Relaxed structures from a DFT study of TiCl4 adsorbed on Si-terminated C54-TiSi2(111) precovered with 17.6 Ti per nm²

They can include metastable forms and reference structures, such as a clean host or a free molecule. Learned potentials proposed many of the starting structures, and made any amorphous part.

A slab (Cl4Si48Ti49, net moment 0.9 μB), relaxed in rev-vdW-DF2 with the first 30 atoms held:
101
Lattice="11.8869 0 0 -3.2621 11.4608 0 0 0 25" pbc="T T F"
Si 0.07 2.651 6
Si 6.014 2.651 6
Si 2.945 6.471 6
Si 8.889 6.471 6
Si -0.123 10.292 6
Si 5.82 10.292 6
Si 3.042 1.896 6.934
Si 8.986 1.896 6.934
Si -0.026 5.716 6.934
Si 5.917 5.716 6.934
Si 2.849 9.536 6.934
Si 8.792 9.536 6.934
Ti 5.072 0.384 7.256
Ti 11.016 0.384 7.256
Ti 2.004 4.204 7.256
Ti 7.947 4.204 7.256
Ti -1.065 8.024 7.256
Ti 4.879 8.024 7.256
Ti -0.968 3.448 8.19
Ti 4.975 3.448 8.19
Ti 1.907 7.269 8.19
Ti 7.85 7.269 8.19
Ti -1.162 11.089 8.19
Ti 4.782 11.089 8.19
Si 1.062 1.936 8.512
Si 7.005 1.936 8.512
Si 3.937 5.757 8.512
Si 9.88 5.757 8.512
Si 0.868 9.577 8.512
Si 6.812 9.577 8.512
Si 4.023 1.178 9.432
Si 9.971 1.177 9.431
Si 0.957 4.987 9.438
Si 6.891 4.989 9.438
Si -2.11 8.814 9.429
Si 3.825 8.812 9.426
Si 2.965 3.428 9.731
Si 8.899 3.424 9.725
Si -0.114 7.227 9.711
Si 5.825 7.231 9.714
Si 2.752 11.058 9.706
Si 8.708 11.061 9.714
Si -0.077 2.697 10.732
Si 5.845 2.702 10.725
Si 2.797 6.509 10.746
Si 8.739 6.517 10.741
Si -0.27 10.346 10.71
Si 5.676 10.348 10.719
Ti 1.981 1.214 11.023
Ti 7.902 1.212 10.989
Ti -1.097 5.024 11.026
Ti 1.769 8.844 10.993
Ti 7.716 8.844 10.989
Ti 4.858 5.034 11.057
Ti 4.936 0.375 11.846
Ti 10.882 0.376 11.847
Ti -1.192 8.014 11.841
Ti 4.728 8 11.846
Ti 1.87 4.176 11.871
Ti 7.787 4.173 11.861
Si 3.791 10.339 12.3
Si -2.103 10.374 12.342
Si 4.068 2.745 12.444
Si 9.942 2.74 12.378
Si 0.917 6.509 12.351
Si 6.861 6.517 12.364
Si 6.41 9.714 13.237
Si 0.679 2.056 13.282
Si 6.609 2.099 13.338
Si 3.537 5.872 13.338
Si 9.503 5.864 13.281
Si 0.461 9.733 13.267
Ti 8.727 0.652 13.524
Ti 2.567 8.288 13.579
Ti 8.542 8.318 13.556
Ti 2.833 0.687 13.669
Ti -0.273 4.456 13.653
Ti 5.727 4.512 13.824
Ti -0.507 7.39 14.321
Ti 5.449 7.426 14.312
Ti 2.406 11.21 14.275
Ti 8.342 11.201 14.302
Ti 2.552 3.576 14.357
Ti 8.484 3.565 14.406
Ti 10.604 2.144 14.947
Ti -1.5 9.835 14.938
Ti 4.435 9.837 14.893
Ti 1.515 6.021 14.963
Ti 7.643 6.168 14.953
Ti 4.707 2.254 15.081
Ti 7.486 1.256 15.733
Ti 1.442 1.391 15.71
Ti 1.269 9.048 15.668
Ti 7.161 9.109 15.663
Ti 4.207 5.289 15.838
Ti 10.178 5.262 15.801
Ti 6.859 4.238 16.655
Cl 9.107 2.901 16.911
Cl 5.831 2.07 17.344
Cl 8.357 6.114 17.366
Cl 5.065 5.242 18.048

A slab (Cl4Si48Ti49, net moment 3.1 μB), relaxed in rev-vdW-DF2 with the first 30 atoms held:
101
Lattice="11.8869 0 0 -3.2621 11.4608 0 0 0 25" pbc="T T F"
Si 0.07 2.651 6
Si 6.014 2.651 6
Si 2.945 6.471 6
Si 8.889 6.471 6
Si -0.123 10.292 6
Si 5.82 10.292 6
Si 3.042 1.896 6.934
Si 8.986 1.896 6.934
Si -0.026 5.716 6.934
Si 5.917 5.716 6.934
Si 2.849 9.536 6.934
Si 8.792 9.536 6.934
Ti 5.072 0.384 7.256
Ti 11.016 0.384 7.256
Ti 2.004 4.204 7.256
Ti 7.947 4.204 7.256
Ti -1.065 8.024 7.256
Ti 4.879 8.024 7.256
Ti -0.968 3.448 8.19
Ti 4.975 3.448 8.19
Ti 1.907 7.269 8.19
Ti 7.85 7.269 8.19
Ti -1.162 11.089 8.19
Ti 4.782 11.089 8.19
Si 1.062 1.936 8.512
Si 7.005 1.936 8.512
Si 3.937 5.757 8.512
Si 9.88 5.757 8.512
Si 0.868 9.577 8.512
Si 6.812 9.577 8.512
Si 4.024 1.175 9.43
Si 9.96 1.178 9.422
Si 0.963 4.995 9.432
Si 6.891 4.998 9.434
Si -2.114 8.811 9.43
Si 3.825 8.81 9.44
Si 2.96 3.421 9.715
Si 8.893 3.425 9.713
Si -0.107 7.239 9.717
Si 5.826 7.244 9.732
Si 2.757 11.053 9.718
Si 8.705 11.055 9.703
Si -0.069 2.71 10.716
Si 5.854 2.706 10.718
Si 2.802 6.52 10.743
Si 8.728 6.528 10.744
Si -0.263 10.339 10.72
Si 5.657 10.337 10.737
Ti 1.971 1.202 11.004
Ti 7.899 1.21 10.993
Ti -1.099 5.041 11
Ti 4.85 5.038 11.041
Ti 1.773 8.844 11.033
Ti 7.713 8.855 11.004
Ti 10.866 0.362 11.822
Ti -1.197 7.999 11.848
Ti 4.929 0.368 11.857
Ti 1.882 4.194 11.851
Ti 7.8 4.189 11.855
Ti 4.739 7.996 11.888
Si 9.93 2.702 12.299
Si -2.11 10.35 12.328
Si 3.788 10.331 12.35
Si 4.021 2.724 12.371
Si 0.979 6.545 12.403
Si 6.879 6.524 12.41
Si 0.683 2.081 13.234
Si 6.575 2.112 13.273
Si 9.494 5.876 13.315
Si 0.457 9.736 13.316
Si 6.395 9.716 13.309
Si 3.516 5.928 13.377
Ti -0.26 4.461 13.528
Ti 2.802 0.682 13.646
Ti 8.693 0.669 13.56
Ti 8.539 8.321 13.581
Ti 5.671 4.512 13.703
Ti 2.591 8.32 13.689
Ti 8.321 11.253 14.215
Ti 2.588 3.599 14.329
Ti 8.523 3.558 14.278
Ti 2.416 11.241 14.323
Ti -0.533 7.398 14.353
Ti 5.486 7.414 14.396
Ti 10.554 2.168 14.873
Ti 4.634 2.217 14.977
Ti 7.642 6.067 15.048
Ti -1.571 9.862 15.006
Ti 4.458 9.874 14.98
Ti 1.473 6.018 15.117
Ti 7.407 1.445 15.673
Ti 1.379 1.456 15.667
Ti 7.366 9.119 15.727
Ti -1.406 5.04 15.761
Ti 4.315 5.229 15.756
Ti 1.132 9.136 15.785
Ti -1.074 7.583 16.927
Cl 8.828 6.118 17.306
Cl 0.354 5.576 17.415
Cl -2.604 9.494 17.36
Cl 0.714 8.838 18.103
